Relaxed point defects in Sc4O4Se3 (Amm2)

Each is one defect in a periodic cell, named by the atoms that it adds and removes. Nearby atoms may have rearranged, and its site needn't be the most stable one. Unless it was free, the lattice is the bulk crystal's, which may come from another functional.

Ca in place of one Sc atom (CaO20Sc19Se15, charge -1), loosely relaxed in r2SCAN:
55
Lattice="-8.048 -1.7899 5.8334 -8.048 -1.7899 -5.8334 0 -8.9493 5.8334" pbc="T T T"
Sc -8.053 -1.797 -5.77
Se -8.041 -3.615 -3.588
Sc -10.005 -5.366 -1.834
Sc -6.103 -1.778 -1.843
O -4.024 -1.788 -1.144
O -8.065 -8.945 -0.931
O -8.035 -5.391 -0.926
O -8.022 -1.784 -0.935
O -14.209 -3.583 -0.794
O -9.938 -3.578 -0.79
O -10.019 -7.16 -0.737
O -6.059 -3.578 -0.75
Sc -4.025 -3.58 -0.034
Sc -8.046 -7.169 0.089
Ca -12.074 -3.585 0.082
Sc -8.041 -3.585 0.064
Se -13.266 -8.955 1.947
Se -10.847 -8.953 1.944
Se -5.227 -5.336 1.945
Se -5.252 -1.779 1.946
Se -2.82 -1.776 1.943
Se -5.253 -8.858 2.019
Se -13.295 -5.4 1.997
Se -10.855 -5.407 2.005
Se -2.805 -5.35 1.951
Se -8.065 -8.992 2.277
Se -8.038 -5.413 2.267
Se -8.051 -1.842 2.251
Sc -14.136 -10.736 4
Sc -10.007 -10.739 3.997
Sc -14.161 -7.168 3.999
Sc -9.981 -7.168 4.001
Sc -6.116 -7.148 3.998
Sc -1.939 -7.149 3.999
Sc -9.991 -3.583 3.987
Sc -6.093 -3.583 3.999
O -12.071 -10.623 4.61
O -4.026 -3.7 4.6
O -12.067 -7.164 4.693
O -4.027 -7.15 4.694
O -8.048 -7.166 4.916
O -8.073 -3.603 4.902
O -14.125 -8.949 5.103
O -10.009 -8.949 5.1
O -6.062 -8.938 5.096
O -1.989 -8.949 5.083
O -10.033 -5.374 5.094
O -6.088 -5.375 5.105
Sc -12.07 -8.951 5.782
Sc -4.022 -8.94 5.799
Sc -4.026 -5.358 5.781
Sc -8.043 -8.96 5.92
Sc -8.057 -5.372 5.925
Se -10.865 -10.658 7.859
Se -8.026 -7.204 8.104

Ca in place of one Sc atom (CaO20Sc19Se15, charge +1), relaxed in r2SCAN:
55
Lattice="-8.048 -1.7899 5.8334 -8.048 -1.7899 -5.8334 0 -8.9493 5.8334" pbc="T T T"
Se -8.011 -3.578 -3.7
Sc -10.096 -5.356 -1.755
Sc -6.037 -1.803 -1.774
O -8.057 -8.938 -1.022
O -8.07 -5.38 -1.035
O -4.051 -1.781 -1.049
O -14.195 -3.61 -0.779
O -9.971 -3.549 -0.766
O -10.042 -7.172 -0.696
O -6.044 -3.61 -0.711
Sc -8.048 -7.147 0.005
Sc -8.051 -3.576 -0.008
Sc -4.029 -3.583 0.044
Sc -12.07 -7.153 0.051
Ca -12.089 -3.575 0.184
Se -13.315 -8.984 2.011
Se -10.769 -8.934 2.009
Se -5.584 -8.914 2.019
Se -10.541 -5.387 2.02
Se -5.003 -5.385 2.033
Se -2.402 -5.339 1.986
Se -5.515 -1.805 1.979
Se -2.94 -1.799 2.014
Se -8.256 -8.925 2.111
Se -13.182 -5.431 2.083
Se -7.605 -5.35 2.107
Sc -10.072 -10.75 4.033
Sc -14.114 -7.164 4.033
Sc -14.085 -10.746 4.063
Sc -10.059 -7.169 4.071
Sc -2.012 -7.162 4.082
Sc -6.056 -7.129 4.073
Sc -10.077 -3.555 4.05
Sc -6.034 -3.61 4.053
O -12.091 -10.636 4.684
O -4.027 -3.696 4.712
O -8.002 -10.728 4.801
O -12.055 -7.164 4.774
O -4.037 -7.152 4.797
O -8.078 -7.148 4.815
O -8.09 -3.599 4.783
O -10.033 -8.976 5.125
O -14.112 -8.92 5.122
O -6.057 -8.924 5.12
O -10.075 -5.344 5.118
O -2.019 -8.95 5.155
O -6.078 -5.371 5.172
Sc -12.078 -8.959 5.837
Sc -8.056 -8.959 5.84
Sc -8.05 -1.807 5.825
Sc -4.048 -8.939 5.895
Sc -8.084 -5.348 5.855
Se -8.422 -10.761 7.949
Se -11.035 -10.627 7.928
Se -7.769 -7.192 7.936

Ca in place of one Sc atom (CaO20Sc19Se15, atomic moments summing to 0.7 μB), loosely relaxed in r2SCAN:
55
Lattice="-8.048 -1.7899 5.8334 -8.048 -1.7899 -5.8334 0 -8.9493 5.8334" pbc="T T T"
Se -8.242 -3.571 -3.677
Sc -10.062 -5.359 -1.79
Sc -6.07 -1.794 -1.813
O -4.052 -1.794 -1.115
O -8.067 -8.94 -0.994
O -8.048 -5.388 -1.009
O -8.003 -1.788 -0.994
O -14.201 -3.594 -0.801
O -9.96 -3.577 -0.76
O -6.047 -3.614 -0.75
O -10.029 -7.159 -0.723
Sc -8.051 -7.157 0.037
Sc -8.034 -3.591 0.018
Sc -4.027 -3.591 -0.017
Sc -0.007 -0.016 0.009
Ca -12.093 -3.587 0.145
Se -5.541 -1.817 1.948
Se -13.137 -8.988 1.978
Se -10.674 -8.994 1.969
Se -5.376 -8.895 2.018
Se -13.394 -5.444 2.022
Se -10.835 -5.444 2.027
Se -5.011 -5.363 1.981
Se -2.495 -5.357 1.965
Se -3.03 -1.819 1.981
Se -8.013 -8.944 2.172
Se -7.869 -5.345 2.175
Sc -10.038 -10.772 4.021
Sc -14.103 -10.742 4.027
Sc -14.13 -7.2 4.015
Sc -10.028 -7.184 4.036
Sc -1.977 -7.172 4.037
Sc -6.089 -7.144 4.014
Sc -10.03 -3.586 3.992
Sc -6.05 -3.615 4.026
O -12.076 -10.643 4.649
O -12.051 -7.183 4.726
O -4.015 -7.16 4.731
O -4.032 -3.701 4.665
O -8.074 -7.158 4.845
O -8.063 -3.605 4.813
O -10.016 -8.98 5.105
O -2.007 -8.978 5.102
O -14.111 -8.944 5.122
O -6.057 -8.92 5.095
O -10.054 -5.353 5.09
O -6.075 -5.395 5.125
Sc -12.065 -8.972 5.817
Sc -4.032 -8.949 5.829
Sc -4.017 -5.377 5.831
Sc -8.039 -8.955 5.871
Sc -8.07 -5.362 5.87
Se -10.943 -10.657 7.882
Se -8.294 -10.72 7.991
Se -7.754 -7.129 7.997

One interstitial Sc atom (O20Sc21Se15, charge +2, atomic moments summing to 0.7 μB), loosely relaxed in r2SCAN:
56
Lattice="-8.048 -1.7899 5.8334 -8.048 -1.7899 -5.8334 0 -8.9493 5.8334" pbc="T T T"
Sc -8.181 -1.837 -5.684
Se -8.115 -3.574 -3.506
Sc -6.041 -1.833 -1.869
Sc -9.958 -5.3 -1.837
O -12.097 -5.249 -1.192
O -4.011 -1.847 -1.243
O -8.028 -5.381 -0.899
O -8.25 -8.931 -0.77
O -10.071 -7.07 -0.805
O -6.011 -3.667 -0.813
O -7.842 -1.816 -0.76
O -9.937 -3.556 -0.692
O -14.219 -3.532 -0.706
Sc -3.992 -3.679 -0.157
Sc -12.074 -3.586 0.041
Sc -8.148 -7.102 0.158
Sc -7.919 -3.654 0.162
Se -10.745 -8.818 1.796
Se -5.339 -1.917 1.786
Se -2.794 -1.939 1.779
Se -5.22 -8.96 1.934
Se -13.341 -5.369 1.911
Se -10.923 -5.386 1.919
Se -5.235 -5.362 1.916
Se -2.811 -5.362 1.912
Se -8.08 -5.377 2.312
Se -8.028 -8.995 2.361
Sc -12.065 -10.739 2.821
Sc -6.12 -7.116 3.933
Sc -9.976 -3.628 3.929
Sc -14.156 -7.248 3.998
Sc -9.923 -7.234 4.01
Sc -2.003 -7.122 3.961
Sc -6.169 -3.511 4.008
Sc -14.569 -10.752 4.106
Sc -9.595 -10.746 4.149
O -12.043 -7.287 4.642
O -4.029 -7.103 4.589
O -12.026 -10.75 4.749
O -7.995 -7.156 4.941
O -8.094 -3.587 4.943
O -2.023 -8.977 5.005
O -6.018 -8.923 4.999
O -10.01 -5.427 5.028
O -6.08 -5.313 5.023
O -14.18 -9.009 5.118
O -9.912 -8.986 5.147
Sc -4.021 -8.947 5.551
Sc -4.045 -5.272 5.675
Sc -12.055 -8.959 5.87
Sc -8.042 -5.371 5.909
Sc -7.908 -8.902 5.984
Se -5.248 -7.006 7.595
Se -10.858 -10.733 7.781
Se -8.061 -10.7 8.2
Se -8.022 -7.171 8.153

O in place of one Sc atom (O21Sc19Se15, charge -4, atomic moments summing to 0.7 μB), relaxed in r2SCAN:
55
Lattice="-8.048 -1.7899 5.8334 -8.048 -1.7899 -5.8334 0 -8.9493 5.8334" pbc="T T T"
Se -7.468 -3.622 -3.694
Sc -10.802 -4.759 -1.96
Sc -5.95 -1.825 -1.791
O -7.841 -5.426 -0.995
O -3.992 -1.803 -1.006
O -9.799 -3.479 -0.869
O -5.925 -3.618 -0.72
O -9.942 -7.407 -0.508
O -14.282 -3.693 -0.396
Sc -7.957 -7.224 -0.079
Sc -7.963 -3.628 -0.054
Sc -3.955 -3.575 0.093
Sc -0.106 -0.035 0.059
Sc -11.924 -7.273 0.249
Se -2.367 -1.524 1.66
Se -6.297 -1.855 1.821
Se -5.982 -8.89 2.04
Se -10.392 -5.359 2.001
Se -8.527 -8.944 2.127
Se -13.039 -5.445 2.132
Se -7.719 -5.427 2.093
Se -5.218 -5.319 2.072
Se -2.609 -5.138 2.1
Se -11.039 -8.929 2.184
O -4.421 -1.979 3.676
Sc -1.921 -7.108 4.017
Sc -10.063 -3.551 4.008
Sc -9.981 -10.636 4.116
Sc -13.991 -7.227 4.084
Sc -9.97 -7.172 4.087
Sc -5.992 -7.069 4.125
Sc -13.683 -11.122 4.265
Sc -5.815 -3.437 4.264
O -15.991 -10.825 4.727
O -7.892 -10.692 4.773
O -11.863 -10.476 4.817
O -7.979 -7.167 4.831
O -8.131 -3.567 4.76
O -11.964 -7.151 4.858
O -4.035 -7.123 4.861
O -4.001 -4.031 4.895
O -2.047 -8.869 5.03
O -5.939 -8.929 5.091
O -10.03 -5.382 5.097
O -13.958 -8.983 5.172
O -9.897 -8.884 5.269
O -6.113 -5.366 5.267
Sc -7.886 -8.991 5.926
Sc -3.989 -8.92 5.883
Sc -8.045 -5.311 5.853
Sc -12.002 -8.917 5.969
Se -8.912 -10.828 7.805
Se -5.552 -7.402 7.914
Se -11.374 -10.641 8.015
Se -8.104 -7.152 7.951
